Relaxed point defects in HgCd5S12Li12 (Cmm2)

Each is one defect in a periodic cell, named by the atoms that it adds and removes. Nearby atoms may have rearranged, and its site needn't be the most stable one. Unless it was free, the lattice is the bulk crystal's, which may come from another functional.

One S vacancy (Cd20Hg4Li48S47, charge +2), loosely relaxed in r2SCAN+rVV10:
119
Lattice="8.0756 -8.1269 0 -8.0756 -8.1269 0 0 0 -17.5679" pbc="T T T"
S 2.024 -12.151 -16.202
S 2.024 -4.105 -16.206
S -1.976 -12.184 -16.096
S 2.027 -8.125 -16.086
S -1.976 -4.06 -16.094
S -2.002 -8.129 -15.988
S 5.976 -8.128 -16.004
Cd 2.012 -10.133 -14.591
Cd 2.013 -6.121 -14.59
Cd -2.036 -14.167 -14.55
Cd -2.005 -10.203 -14.547
Cd -2.006 -6.049 -14.547
Cd -2.037 -2.083 -14.548
Cd 2.016 -13.679 -14.306
Cd 2.018 -2.572 -14.305
S -0.007 -14.238 -12.994
S 0.01 -10.189 -13.007
S 4.025 -10.187 -13.013
S -4.035 -10.144 -12.998
S -4.034 -6.107 -12.996
S 0.011 -6.062 -13.006
S 4.024 -6.065 -13.012
S -0.009 -2.012 -12.995
Li 0.011 -8.126 -11.851
Li 4.025 -8.126 -11.852
Li -4.019 -12.18 -11.777
Li -0.021 -12.2 -11.775
Li -8.051 -8.126 -11.782
Li -4.064 -8.126 -11.789
Li -4.019 -4.071 -11.777
Li -0.021 -4.05 -11.775
Li 2.017 -10.161 -11.461
Li 2.018 -6.091 -11.46
Li -1.989 -10.164 -11.436
Li 6.022 -10.163 -11.435
Li -6.055 -10.143 -11.365
Li -6.055 -6.108 -11.363
Li -1.989 -6.087 -11.435
Li 6.023 -6.088 -11.435
S -2.021 -12.189 -10.299
S 2.019 -12.181 -10.31
S -6.056 -8.126 -10.27
S -2.014 -8.126 -10.33
S 2.019 -8.126 -10.332
S 6.05 -8.126 -10.328
S -2.02 -4.062 -10.299
S 2.019 -4.07 -10.31
Cd 0.003 -12.179 -8.722
Cd 4.034 -12.179 -8.72
Cd -4.005 -8.126 -8.726
Cd 0.01 -8.126 -8.743
Cd 4.026 -8.126 -8.743
Cd 8.044 -8.126 -8.725
Cd 0.004 -4.074 -8.722
Cd 4.034 -4.074 -8.72
S -0.004 -14.217 -7.169
S -4.033 -10.162 -7.168
S 0.007 -10.151 -7.161
S 4.03 -10.151 -7.161
S -4.033 -6.09 -7.168
S 0.007 -6.101 -7.161
S 4.03 -6.102 -7.161
S -0.004 -2.035 -7.169
Li 2.019 -14.217 -5.908
Li -2.015 -10.159 -5.897
Li 2.018 -10.153 -5.871
Li 6.054 -10.158 -5.898
Li -2.015 -6.093 -5.897
Li 2.019 -6.1 -5.871
Li 6.054 -6.094 -5.898
Li 2.019 -2.036 -5.908
Li 0.002 -12.189 -5.772
Li 4.032 -12.188 -5.762
Li -4.031 -8.126 -5.799
Li 0.004 -8.126 -5.761
Li 4.035 -8.126 -5.77
Li 8.071 -8.126 -5.793
Li 0.002 -4.063 -5.772
Li 4.032 -4.064 -5.763
S -2.024 -12.192 -4.413
S 2.017 -12.194 -4.389
S -6.057 -8.126 -4.447
S -2.026 -8.126 -4.409
S 2.018 -8.126 -4.388
S 6.07 -8.126 -4.41
S -2.024 -4.06 -4.413
S 2.018 -4.058 -4.389
Li -4.07 -8.127 -3.154
Li -0.014 -12.168 -3.1
Li 4.044 -12.166 -3.058
Li -8.039 -8.126 -3.122
Li -0.009 -8.127 -3.053
Li 4.05 -8.126 -3.094
Li -0.014 -4.083 -3.099
Li 4.044 -4.086 -3.058
Li -2.006 -14.216 -2.995
Li -2.036 -10.167 -2.999
Li -6.053 -10.141 -2.999
Li -6.052 -6.111 -3.001
Li -2.036 -6.085 -2.999
Li -2.006 -2.037 -2.995
Li 2.015 -10.152 -2.94
Li 2.015 -6.101 -2.94
S 0.027 -14.217 -1.663
S -0.035 -10.165 -1.659
S -4.059 -10.145 -1.664
S 4.062 -10.13 -1.659
S -4.059 -6.106 -1.664
S -0.035 -6.088 -1.66
S 4.062 -6.123 -1.659
S 0.026 -2.034 -1.661
Cd -3.479 -8.125 -0.338
Hg 7.482 -8.128 -0.324
Hg -3.937 -12.221 -0.091
Cd -0.026 -12.177 -0.105
Hg 0.049 -8.127 -0.06
Cd 3.976 -8.126 -0.072
Cd -0.026 -4.073 -0.108
Hg -3.941 -4.032 -0.091

One S vacancy (Cd20Hg4Li48S47, charge -2), loosely relaxed in r2SCAN+rVV10:
119
Lattice="8.0756 -8.1269 0 -8.0756 -8.1269 0 0 0 -17.5679" pbc="T T T"
Cd 4.187 -8.126 -17.556
Hg 3.966 -12.224 -17.511
Hg -7.203 -8.126 -17.507
Hg -0.153 -8.126 -17.505
Hg 3.967 -4.029 -17.51
S 6.334 -8.123 -16.255
S -2.326 -8.127 -16.174
S -1.974 -12.192 -16.097
S 2.044 -8.13 -16.114
S -1.977 -4.062 -16.101
S 1.982 -12.497 -15.95
S 1.979 -3.75 -15.951
Cd 2.033 -10.283 -14.695
Cd 6.137 -10.073 -14.671
Cd 6.14 -6.18 -14.67
Cd 2.034 -5.97 -14.696
Cd -2.076 -10.137 -14.623
Cd -5.989 -9.487 -14.648
Cd -5.99 -6.761 -14.645
Cd -2.077 -6.114 -14.623
S 0.01 -10.139 -13.08
S 4.063 -10.138 -13.09
S 0.009 -6.114 -13.079
S 4.066 -6.114 -13.089
S 0.008 -14.205 -13.01
S 0.009 -2.047 -13.008
S -3.982 -10.196 -12.944
S -3.981 -6.057 -12.944
Li 0.014 -12.17 -11.905
Li 4.077 -12.143 -11.876
Li -8.058 -8.126 -11.885
Li -3.987 -8.126 -11.866
Li 0.007 -8.127 -11.889
Li 4.064 -8.126 -11.896
Li 0.014 -4.083 -11.904
Li 4.078 -4.109 -11.875
Li -6.035 -10.178 -11.552
Li 2.035 -10.142 -11.572
Li -6.036 -6.074 -11.554
Li 2.036 -6.111 -11.573
Li -1.964 -14.229 -11.545
Li -2.013 -10.167 -11.495
Li -2.014 -6.086 -11.494
Li -1.966 -2.023 -11.544
S -1.995 -12.208 -10.309
S 2.032 -12.161 -10.336
S -6.049 -8.126 -10.335
S -1.978 -8.126 -10.302
S 2.035 -8.126 -10.347
S 6.057 -8.126 -10.322
S 2.032 -4.092 -10.336
S -1.996 -4.044 -10.309
Cd -4.025 -12.188 -8.761
Cd 0.028 -12.196 -8.752
Cd -8.062 -8.125 -8.755
Cd -4.029 -8.125 -8.766
Cd 4.046 -8.126 -8.76
Cd -4.025 -4.062 -8.761
Cd 0.027 -4.056 -8.751
Cd 0.041 -8.126 -8.748
S -0.012 -14.225 -7.156
S -4.06 -10.153 -7.172
S -0.009 -10.154 -7.163
S 4.021 -10.153 -7.17
S -4.06 -6.098 -7.172
S -0.009 -6.098 -7.162
S 4.021 -6.099 -7.17
S -0.011 -2.026 -7.155
Li -2.041 -10.15 -5.865
Li 2.006 -10.153 -5.858
Li 6.035 -10.157 -5.858
Li -2.042 -6.101 -5.865
Li 2.006 -6.099 -5.858
Li 6.035 -6.094 -5.859
Li 2.002 -14.225 -5.845
Li -0.022 -12.186 -5.755
Li 4.011 -12.19 -5.757
Li -0.022 -4.065 -5.755
Li 4.011 -4.061 -5.757
Li 2.002 -2.026 -5.845
Li -4.062 -8.125 -5.733
Li -0.017 -8.126 -5.725
Li 4.017 -8.126 -5.739
Li 8.053 -8.126 -5.685
S -2.063 -12.162 -4.432
S 2.006 -12.159 -4.423
S -6.077 -8.126 -4.383
S -2.027 -8.126 -4.387
S 1.998 -8.126 -4.385
S 6.017 -8.126 -4.387
S -2.063 -4.089 -4.432
S 2.007 -4.093 -4.422
Li -0.038 -12.165 -3.062
Li -0.038 -4.087 -3.063
Li 4.005 -12.199 -2.988
Li -4.058 -8.127 -3.007
Li -0.006 -8.126 -2.951
Li 4.011 -8.126 -2.998
Li 4.005 -4.054 -2.988
Li 1.97 -14.191 -2.915
Li -2.03 -10.157 -2.885
Li 1.995 -10.155 -2.889
Li 6.005 -10.198 -2.93
Li -2.03 -6.094 -2.885
Li 1.995 -6.096 -2.89
Li 6.005 -6.054 -2.93
Li 1.97 -2.061 -2.915
Li 8.022 -8.126 -2.841
S -0.074 -14.106 -1.755
S -0.073 -2.147 -1.755
S -4.057 -10.155 -1.652
S -4.057 -6.098 -1.652
S -0.008 -10.171 -1.592
S 4.001 -10.157 -1.599
S -0.008 -6.08 -1.592
S 4 -6.095 -1.6
Cd 0.066 -12.282 -0.044
Cd -4.524 -8.127 -0.015
Cd 0.065 -3.969 -0.045

One S vacancy (Cd20Hg4Li48S47, charge +1, atomic moments summing to 0.5 μB), loosely relaxed in r2SCAN+rVV10:
119
Lattice="8.0756 -8.1269 0 -8.0756 -8.1269 0 0 0 -17.5679" pbc="T T T"
Hg -7.517 -8.128 -17.359
S 2.047 -12.175 -16.182
S 6.238 -8.127 -16.171
S 2.046 -4.069 -16.181
S -1.95 -12.204 -16.064
S -2.07 -8.126 -16.073
S 2.088 -8.13 -16.131
S -1.951 -4.04 -16.066
Cd -2.029 -10.178 -14.588
Cd 2.007 -10.162 -14.632
Cd 6.022 -10.087 -14.624
Cd 6.02 -6.164 -14.625
Cd -2.029 -6.075 -14.588
Cd 2.008 -6.09 -14.632
Cd 1.958 -13.959 -14.497
Cd 1.958 -2.295 -14.497
S -4.086 -10.117 -13.058
S -4.085 -6.136 -13.056
S -0.023 -14.257 -13.023
S 0 -10.167 -13.041
S 4.022 -10.17 -13.043
S 0 -6.085 -13.04
S 4.023 -6.082 -13.042
S -0.022 -1.995 -13.024
Li -4.057 -12.169 -11.854
Li 0.006 -8.126 -11.862
Li 4.011 -8.126 -11.866
Li -4.057 -4.083 -11.854
Li -0.016 -12.198 -11.841
Li -4.07 -8.127 -11.812
Li 8.067 -8.126 -11.795
Li -0.016 -4.053 -11.841
Li -2.004 -10.152 -11.489
Li 2.012 -10.16 -11.488
Li 6.004 -10.159 -11.478
Li -2.003 -6.1 -11.487
Li 2.012 -6.092 -11.488
Li 6.004 -6.093 -11.477
Li 1.994 -14.236 -11.443
Li 1.994 -2.016 -11.444
S -2.036 -12.182 -10.342
S 2.004 -12.191 -10.334
S -6.071 -8.126 -10.293
S -2.033 -8.126 -10.341
S 2.007 -8.126 -10.334
S 6.04 -8.126 -10.33
S -2.036 -4.069 -10.342
S 2.004 -4.061 -10.334
Cd -0.012 -8.126 -8.751
Cd -0.018 -12.192 -8.746
Cd 4.023 -12.187 -8.746
Cd -4.037 -8.125 -8.734
Cd 4.021 -8.126 -8.746
Cd 8.046 -8.126 -8.724
Cd -0.018 -4.06 -8.746
Cd 4.023 -4.065 -8.746
S -0.017 -14.216 -7.162
S -4.044 -10.163 -7.167
S -0.01 -10.157 -7.173
S 4.033 -10.157 -7.168
S -4.044 -6.088 -7.167
S -0.01 -6.094 -7.173
S 4.033 -6.094 -7.168
S -0.017 -2.036 -7.162
Li 2.009 -14.22 -5.879
Li -2.026 -10.161 -5.877
Li 2.011 -10.157 -5.878
Li 6.048 -10.154 -5.859
Li -2.026 -6.09 -5.877
Li 2.011 -6.095 -5.878
Li 6.048 -6.098 -5.859
Li 2.009 -2.032 -5.879
Li -0.009 -12.186 -5.753
Li 4.034 -12.186 -5.751
Li -4.053 -8.126 -5.774
Li -0.011 -8.126 -5.759
Li 4.033 -8.126 -5.76
Li -0.009 -4.066 -5.753
Li 4.034 -4.066 -5.751
Li 8.062 -8.126 -5.731
S -2.024 -12.198 -4.378
S 2.013 -12.185 -4.398
S -6.074 -8.126 -4.404
S -2.032 -8.126 -4.406
S 2.002 -8.126 -4.399
S 6.054 -8.126 -4.383
S -2.024 -4.054 -4.378
S 2.013 -4.067 -4.398
Li -4.065 -8.126 -3.114
Li 4.028 -8.126 -3.075
Li 1.988 -14.219 -2.951
Li 0.005 -12.227 -3.04
Li 4.023 -12.161 -3.038
Li -2.034 -10.161 -2.956
Li -0.019 -8.126 -3.026
Li -2.034 -6.091 -2.956
Li 4.023 -4.09 -3.038
Li 0.005 -4.025 -3.04
Li 1.988 -2.033 -2.95
Li 1.987 -10.152 -2.937
Li 6.073 -10.133 -2.9
Li 8.069 -8.126 -2.95
Li 1.987 -6.1 -2.937
Li 6.073 -6.119 -2.901
S -4.074 -6.101 -1.65
S 4.02 -6.119 -1.651
S 0.031 -14.249 -1.586
S -4.074 -10.151 -1.65
S -0.035 -10.164 -1.636
S 4.02 -10.133 -1.65
S -0.036 -6.088 -1.636
S 0.03 -2.004 -1.585
Cd -3.881 -8.126 -0.2
Hg -3.896 -12.231 -0.067
Cd 0.004 -12.203 -0.095
Cd 4.177 -8.126 -0.06
Hg -3.897 -4.02 -0.068
Cd 0.005 -4.049 -0.096
Hg 0.036 -8.127 -0.035

One S vacancy (Cd20Hg4Li48S47, charge -1, atomic moments summing to 0.6 μB), loosely relaxed in r2SCAN+rVV10:
119
Lattice="8.0756 -8.1269 0 -8.0756 -8.1269 0 0 0 -17.5679" pbc="T T T"
Cd -4.484 -8.126 -17.564
Hg 3.986 -12.203 -17.533
Hg -0.12 -8.126 -17.528
Hg 3.987 -4.049 -17.533
Hg -7.238 -8.125 -17.331
S 6.331 -8.129 -16.254
S -2.307 -8.128 -16.176
S -1.996 -12.191 -16.096
S 2.056 -8.126 -16.108
S -1.995 -4.058 -16.095
S 1.996 -12.461 -15.975
S 1.997 -3.791 -15.976
Cd 2.029 -10.259 -14.673
Cd 6.105 -10.08 -14.669
Cd -6.04 -9.596 -14.704
Cd -6.04 -6.655 -14.705
Cd 6.104 -6.173 -14.67
Cd 2.029 -5.994 -14.673
Cd -2.052 -10.129 -14.636
Cd -2.053 -6.123 -14.637
S 0.031 -14.248 -13.056
S 0.004 -10.143 -13.076
S 4.056 -10.147 -13.081
S 0.004 -6.109 -13.076
S 4.056 -6.105 -13.081
S 0.031 -2.005 -13.057
S -4.04 -10.141 -13.034
S -4.04 -6.112 -13.034
Li -4.03 -12.195 -11.913
Li 0.024 -12.193 -11.926
Li 0.011 -8.126 -11.881
Li 4.05 -8.126 -11.887
Li -4.03 -4.057 -11.914
Li 0.023 -4.059 -11.926
Li -8.067 -8.126 -11.848
Li -4.01 -8.126 -11.843
Li -1.99 -14.232 -11.549
Li -6.045 -10.159 -11.544
Li -2.018 -10.152 -11.526
Li 2.03 -10.15 -11.545
Li -6.045 -6.093 -11.544
Li -2.018 -6.1 -11.526
Li 2.03 -6.102 -11.544
Li -1.99 -2.02 -11.549
S -2.008 -12.197 -10.353
S -2.008 -4.056 -10.353
S 2.026 -12.181 -10.345
S -6.051 -8.126 -10.32
S -2.001 -8.126 -10.321
S 2.028 -8.126 -10.341
S 6.058 -8.126 -10.33
S 2.026 -4.071 -10.345
Cd -4.025 -12.194 -8.77
Cd 0.008 -12.191 -8.765
Cd -4.028 -8.126 -8.751
Cd 0.02 -8.125 -8.75
Cd 4.045 -8.125 -8.756
Cd -4.025 -4.058 -8.771
Cd 0.007 -4.061 -8.765
Cd -8.072 -8.125 -8.743
S -0.019 -14.217 -7.16
S -4.045 -10.163 -7.171
S -0.012 -10.157 -7.168
S 4.029 -10.158 -7.169
S -4.045 -6.089 -7.171
S -0.012 -6.094 -7.168
S 4.029 -6.094 -7.17
S -0.019 -2.035 -7.16
Li 2.006 -14.222 -5.864
Li -2.033 -10.156 -5.852
Li 2.007 -10.158 -5.864
Li -2.033 -6.095 -5.852
Li 2.007 -6.094 -5.864
Li 2.006 -2.03 -5.864
Li 6.039 -10.158 -5.843
Li 6.039 -6.094 -5.843
Li -0.02 -12.184 -5.746
Li 4.024 -12.188 -5.745
Li -4.052 -8.126 -5.741
Li -0.016 -8.126 -5.733
Li 4.026 -8.126 -5.742
Li 8.055 -8.126 -5.702
Li -0.02 -4.067 -5.746
Li 4.024 -4.063 -5.745
S -2.045 -12.177 -4.388
S 2.01 -12.174 -4.407
S -6.071 -8.126 -4.394
S -2.026 -8.126 -4.381
S 2.001 -8.126 -4.388
S 6.032 -8.126 -4.374
S -2.046 -4.075 -4.388
S 2.01 -4.077 -4.407
Li -0.013 -12.208 -3.028
Li 4.01 -12.195 -2.981
Li -4.054 -8.126 -3.018
Li -0.006 -8.126 -2.968
Li 4.014 -8.126 -3.015
Li 4.01 -4.057 -2.982
Li -0.013 -4.043 -3.028
Li 1.988 -14.207 -2.927
Li -2.033 -10.155 -2.876
Li 1.999 -10.158 -2.901
Li 6.043 -10.168 -2.882
Li 8.049 -8.126 -2.881
Li -2.033 -6.097 -2.876
Li 1.999 -6.094 -2.901
Li 6.043 -6.084 -2.882
Li 1.988 -2.045 -2.926
S -0.009 -14.191 -1.654
S -0.009 -2.06 -1.654
S -0.006 -10.178 -1.598
S 4.009 -10.153 -1.601
S -4.073 -10.133 -1.619
S -4.073 -6.119 -1.619
S -0.005 -6.075 -1.598
S 4.009 -6.099 -1.601
Cd 0.043 -12.254 -0.041
Cd 4.181 -8.126 -0.002
Cd 0.042 -3.998 -0.042

One Hg vacancy (Cd20Hg3Li48S48, charge -2), loosely relaxed in r2SCAN+rVV10:
119
Lattice="8.0756 -8.1269 0 -8.0756 -8.1269 0 0 0 -17.5679" pbc="T T T"
S -6.301 -8.118 -16.243
S 6.3 -8.126 -16.232
S -1.99 -12.204 -16.055
S 1.986 -12.205 -16.062
S -2.093 -8.13 -16.125
S 2.095 -8.122 -16.126
S -1.988 -4.052 -16.064
S 1.991 -4.062 -16.056
Cd -6.072 -10.029 -14.673
Cd 6.07 -10.026 -14.675
Cd -6.072 -6.223 -14.676
Cd 6.072 -6.223 -14.677
Cd -2.029 -10.155 -14.615
Cd 2.029 -10.154 -14.615
Cd -2.03 -6.1 -14.612
Cd 2.027 -6.103 -14.612
S -0.002 -14.213 -13.016
S -4.048 -10.154 -13.018
S 4.048 -10.153 -13.019
S -0.002 -10.141 -13.024
S -4.051 -6.1 -13.019
S 0.001 -6.113 -13.024
S 4.05 -6.099 -13.022
S -0.002 -2.039 -13.013
Li -0.001 -12.182 -11.878
Li -4.049 -8.127 -11.856
Li 4.048 -8.126 -11.857
Li 8.075 -8.126 -11.874
Li -4.039 -4.063 -11.875
Li -0.001 -4.072 -11.877
Li 4.038 -4.064 -11.875
Li 0 -8.126 -11.847
Li -2 -14.22 -11.529
Li 1.998 -14.22 -11.529
Li -2.029 -10.154 -11.516
Li 2.028 -10.154 -11.517
Li -2.029 -6.099 -11.518
Li 2.029 -6.099 -11.518
Li -2 -2.033 -11.527
Li 1.999 -2.033 -11.528
S -2.018 -12.188 -10.325
S 2.015 -12.187 -10.325
S -6.067 -8.126 -10.322
S -2.022 -8.126 -10.322
S 2.021 -8.127 -10.321
S 6.065 -8.126 -10.322
S -2.018 -4.067 -10.325
S 2.017 -4.066 -10.325
Cd -0.001 -12.207 -8.739
Cd -4.05 -8.126 -8.75
Cd -0.001 -8.127 -8.747
Cd 4.049 -8.127 -8.75
Cd -4.038 -4.064 -8.75
Cd 4.036 -4.063 -8.749
Cd -0.002 -4.047 -8.739
Cd 0 0 -8.72
S -4.048 -10.154 -7.175
S 0 -10.155 -7.173
S 4.048 -10.154 -7.175
S -4.048 -6.099 -7.175
S 0 -6.099 -7.173
S 4.048 -6.099 -7.175
S 0 -14.225 -7.146
S 0 -2.028 -7.146
Li -2.027 -10.153 -5.869
Li 2.028 -10.153 -5.869
Li -2.028 -6.101 -5.869
Li 2.027 -6.101 -5.869
Li -6.055 -10.152 -5.833
Li 6.055 -10.152 -5.833
Li -6.055 -6.101 -5.833
Li 6.056 -6.101 -5.833
Li -4.038 -4.063 -5.758
Li 4.038 -4.063 -5.757
Li 0 -12.183 -5.748
Li -4.048 -8.127 -5.731
Li 0 -8.127 -5.733
Li 4.048 -8.127 -5.731
Li 0 -4.07 -5.748
Li 0 0 -5.612
S -2.038 -12.159 -4.439
S 2.038 -12.159 -4.439
S -6.041 -8.127 -4.374
S -2.016 -8.127 -4.408
S 2.016 -8.127 -4.408
S 6.041 -8.127 -4.374
S -2.038 -4.095 -4.439
S 2.038 -4.095 -4.438
Li 0.001 -12.197 -3.063
Li 0 -4.057 -3.063
Li -4.04 -8.126 -3.015
Li 0 -8.127 -2.984
Li 4.041 -8.127 -3.014
Li -4.037 -4.064 -3.004
Li 4.039 -4.064 -3.004
Li -1.997 -14.192 -2.904
Li 1.997 -14.192 -2.904
Li -2.013 -10.159 -2.911
Li 2.014 -10.159 -2.911
Li -2.014 -6.095 -2.91
Li 2.014 -6.095 -2.911
Li -1.998 -2.061 -2.906
Li 1.997 -2.061 -2.905
Li -8.075 -8.125 -2.608
S 0.001 -14.1 -1.726
S -0.001 -2.151 -1.731
S 0.001 -10.168 -1.637
S -4.028 -10.147 -1.64
S 4.028 -10.149 -1.639
S -4.028 -6.105 -1.638
S 0 -6.086 -1.637
S 4.028 -6.106 -1.639
Cd 0 -12.291 -0.073
Cd -0.003 -3.967 -0.074
Cd -4.231 -8.126 -0.006
Hg 0.002 -8.127 -0.027
Cd 4.233 -8.127 -0.003
Hg -4.04 -4.064 -0.001
Hg 4.04 -4.065 0

One Hg vacancy (Cd20Hg3Li48S48, charge -1, atomic moments summing to 0.7 μB), relaxed in r2SCAN+rVV10:
119
Lattice="8.0756 -8.1269 0 -8.0756 -8.1269 0 0 0 -17.5679" pbc="T T T"
Hg 4.035 -12.191 -17.562
Hg 4.035 -4.064 -17.562
S -6.332 -8.124 -16.231
S 6.311 -8.125 -16.227
S -1.985 -12.198 -16.071
S 1.992 -12.205 -16.061
S -2.119 -8.124 -16.127
S 2.123 -8.123 -16.126
S -1.985 -4.06 -16.07
S 1.992 -4.055 -16.061
Cd 6.093 -10.071 -14.655
Cd -6.076 -10.049 -14.66
Cd -6.076 -6.205 -14.659
Cd 6.093 -6.183 -14.655
Cd -2.028 -10.151 -14.614
Cd 2.03 -10.154 -14.615
Cd -2.028 -6.103 -14.614
Cd 2.03 -6.099 -14.615
S 0.004 -14.216 -13.009
S -4.056 -10.149 -13.033
S 0.003 -10.14 -13.03
S 4.066 -10.146 -13.04
S -4.055 -6.104 -13.035
S 0.003 -6.114 -13.031
S 4.065 -6.108 -13.041
S 0.004 -2.038 -13.008
Li 0.001 -12.179 -11.87
Li -4.05 -8.126 -11.852
Li 4.055 -8.127 -11.851
Li -4.036 -4.062 -11.882
Li 0.001 -4.075 -11.87
Li 4.04 -4.065 -11.882
Li 0.001 0 -11.855
Li 0 -8.126 -11.842
Li -2 -14.221 -11.512
Li 2.005 -14.219 -11.513
Li -2.031 -10.152 -11.512
Li 2.03 -10.151 -11.514
Li -2.031 -6.101 -11.513
Li 2.03 -6.102 -11.515
Li -2 -2.033 -11.511
Li 2.005 -2.034 -11.512
S -2.018 -12.184 -10.327
S 2.021 -12.182 -10.329
S -6.063 -8.126 -10.318
S -2.022 -8.126 -10.322
S 2.025 -8.126 -10.323
S 6.065 -8.126 -10.315
S -2.018 -4.07 -10.327
S 2.021 -4.072 -10.328
Cd 0.002 -12.201 -8.743
Cd -8.073 -8.127 -8.72
Cd -4.047 -8.127 -8.747
Cd 0.001 -8.127 -8.748
Cd 4.047 -8.127 -8.746
Cd -4.037 -4.064 -8.75
Cd 0.002 -4.053 -8.743
Cd 4.038 -4.063 -8.749
S -4.05 -10.155 -7.171
S -0.001 -10.155 -7.17
S 4.043 -10.157 -7.171
S -4.05 -6.099 -7.171
S -0.001 -6.099 -7.17
S 4.043 -6.096 -7.172
S -0.001 -14.221 -7.149
S -0.001 -2.033 -7.149
Li -2.028 -10.152 -5.872
Li 2.024 -10.152 -5.871
Li -2.028 -6.102 -5.872
Li 2.024 -6.102 -5.871
Li -0.003 -12.183 -5.75
Li 4.034 -12.192 -5.757
Li 6.054 -10.155 -5.849
Li -6.059 -6.099 -5.844
Li 6.054 -6.099 -5.849
Li -0.003 -4.071 -5.75
Li 4.034 -4.062 -5.757
Li 2.017 -2.028 -5.844
Li -4.05 -8.127 -5.735
Li -0.001 -8.127 -5.735
Li 4.048 -8.127 -5.738
Li 8.074 -8.127 -5.635
S -2.039 -12.159 -4.429
S 2.03 -12.164 -4.422
S -6.056 -8.127 -4.368
S -2.022 -8.127 -4.398
S 2.02 -8.127 -4.4
S 6.049 -8.127 -4.376
S -2.039 -4.095 -4.429
S 2.03 -4.09 -4.422
Li -0.009 -12.192 -3.058
Li -0.009 -4.062 -3.057
Li -4.048 -8.127 -3.024
Li 0.001 -8.127 -2.993
Li 4.047 -8.127 -3.03
Li -4.039 -4.066 -3.006
Li 4.037 -4.061 -3.006
Li -1.992 -14.192 -2.942
Li 1.992 -14.197 -2.925
Li -2.019 -10.156 -2.907
Li 2.019 -10.157 -2.911
Li -2.019 -6.098 -2.906
Li 2.019 -6.097 -2.911
Li -1.992 -2.062 -2.942
Li 1.992 -2.057 -2.926
Li 8.071 -8.127 -2.647
S -0.011 -14.115 -1.693
S -0.01 -2.139 -1.693
S 0.002 -10.164 -1.632
S -4.053 -10.146 -1.631
S 4.054 -10.147 -1.635
S -4.053 -6.108 -1.631
S 0.002 -6.09 -1.631
S 4.054 -6.107 -1.634
Cd 0.008 -12.257 -0.067
Cd 0.009 -3.997 -0.066
Cd -4.225 -8.127 -0.021
Hg -0.003 -8.127 -0.021
Cd 4.209 -8.127 -0.032

One Cd vacancy (Cd19Hg4Li48S48, charge -2), loosely relaxed in r2SCAN+rVV10:
119
Lattice="8.0756 -8.1269 0 -8.0756 -8.1269 0 0 0 -17.5679" pbc="T T T"
Hg -4.031 -12.171 -17.561
Hg -0.003 -8.145 -17.56
Hg 3.838 -12.169 -17.484
Hg -7.876 -8.146 -17.485
S -1.988 -12.186 -16.124
S 2.058 -8.153 -16.095
S -2.046 -8.131 -16.123
S 6.048 -8.135 -16.147
S -2.005 -4.056 -16.144
S 1.979 -4.041 -16.096
S 1.959 -12.42 -15.931
S -6.003 -7.896 -15.929
Cd 2.015 -10.297 -14.661
Cd -6.052 -10.024 -14.659
Cd -1.922 -14.236 -14.597
Cd -2.019 -10.16 -14.613
Cd -2.116 -6.08 -14.594
Cd 2.019 -6.098 -14.604
Cd -2.018 -2.033 -14.627
S -0.098 -14.219 -12.951
S -4.034 -10.182 -13.029
S -0.002 -10.137 -13.029
S 4.04 -10.142 -13.036
S -3.937 -6.099 -12.953
S 0.006 -6.098 -13.04
S 4.031 -6.094 -13.039
S -0.002 -2.05 -13.036
Li -0.025 -12.201 -11.904
Li -4.01 -8.117 -11.904
Li -0.013 -8.112 -11.865
Li 4.051 -8.114 -11.872
Li 8.052 -8.114 -11.908
Li -6.055 -6.096 -11.862
Li -4.013 -4.078 -11.908
Li -0.012 -4.078 -11.872
Li 4.052 -4.08 -11.865
Li -1.968 -14.222 -11.487
Li -2.018 -10.16 -11.502
Li 2.021 -10.172 -11.517
Li -6.057 -10.146 -11.518
Li -2.069 -6.097 -11.486
Li 2.019 -6.096 -11.534
Li -2.018 -2.033 -11.512
S 2.02 -12.233 -10.364
S -6.058 -8.086 -10.364
S -2.04 -12.175 -10.287
S -1.998 -8.144 -10.287
S 2.02 -8.13 -10.321
S 6.035 -8.146 -10.291
S 2.018 -4.061 -10.321
S -1.998 -4.046 -10.291
Cd 0.029 -12.202 -8.786
Cd 4.011 -12.2 -8.786
Cd -8.049 -8.118 -8.787
Cd -4.066 -8.115 -8.786
Cd 0.011 -8.138 -8.744
Cd 4.029 -8.137 -8.746
Cd 0.009 -4.054 -8.746
Cd 4.027 -4.053 -8.744
S 0.001 -14.223 -7.163
S 0.009 -10.173 -7.157
S 4.029 -10.172 -7.158
S -4.048 -10.145 -7.157
S -4.039 -6.094 -7.163
S 0.008 -6.096 -7.154
S 4.029 -6.095 -7.154
S 0.008 -2.019 -7.158
Li -2.019 -10.159 -5.875
Li 2.019 -10.169 -5.859
Li -6.057 -10.149 -5.859
Li -6.057 -6.095 -5.863
Li -2.017 -6.096 -5.871
Li 2.018 -6.095 -5.86
Li 6.054 -6.095 -5.871
Li -2.019 -2.032 -5.875
Li 0.001 -12.196 -5.759
Li -4.04 -8.122 -5.759
Li 4.034 -8.132 -5.759
Li 0.002 -4.058 -5.759
Li 0 -16.249 -5.748
Li -4.041 -12.184 -5.749
Li 0.002 -8.133 -5.749
Li -4.039 -4.069 -5.748
S -2.026 -12.189 -4.406
S 2.022 -12.193 -4.4
S -6.061 -8.125 -4.401
S -2.012 -8.129 -4.407
S 2.015 -8.128 -4.406
S 6.055 -8.126 -4.407
S -2.018 -4.064 -4.407
S 2.022 -4.062 -4.406
Li -0.006 -16.24 -2.976
Li -4.041 -12.185 -2.995
Li -0.003 -12.209 -3.032
Li -4.035 -8.109 -3.033
Li 0.003 -8.133 -2.995
Li 4.034 -8.131 -3.046
Li -4.032 -4.076 -2.976
Li 0.003 -4.058 -3.046
Li -6.06 -10.154 -2.926
Li -2.019 -10.159 -2.921
Li 2.021 -10.164 -2.926
Li -6.057 -6.095 -2.905
Li -2.015 -6.096 -2.917
Li 2.019 -6.095 -2.932
Li 6.052 -6.094 -2.916
Li -2.019 -2.032 -2.927
S -0.012 -14.209 -1.654
S 0.005 -10.181 -1.655
S -4.043 -10.137 -1.657
S 4.04 -10.15 -1.661
S -4.026 -6.108 -1.656
S 0.013 -6.085 -1.656
S 4.025 -6.106 -1.655
S -0.003 -2.039 -1.661
Cd 4.052 -8.136 -0.07
Cd -0.015 -4.056 -0.071
Cd 0.116 -12.202 -0.012
Cd -4.153 -8.114 -0.014
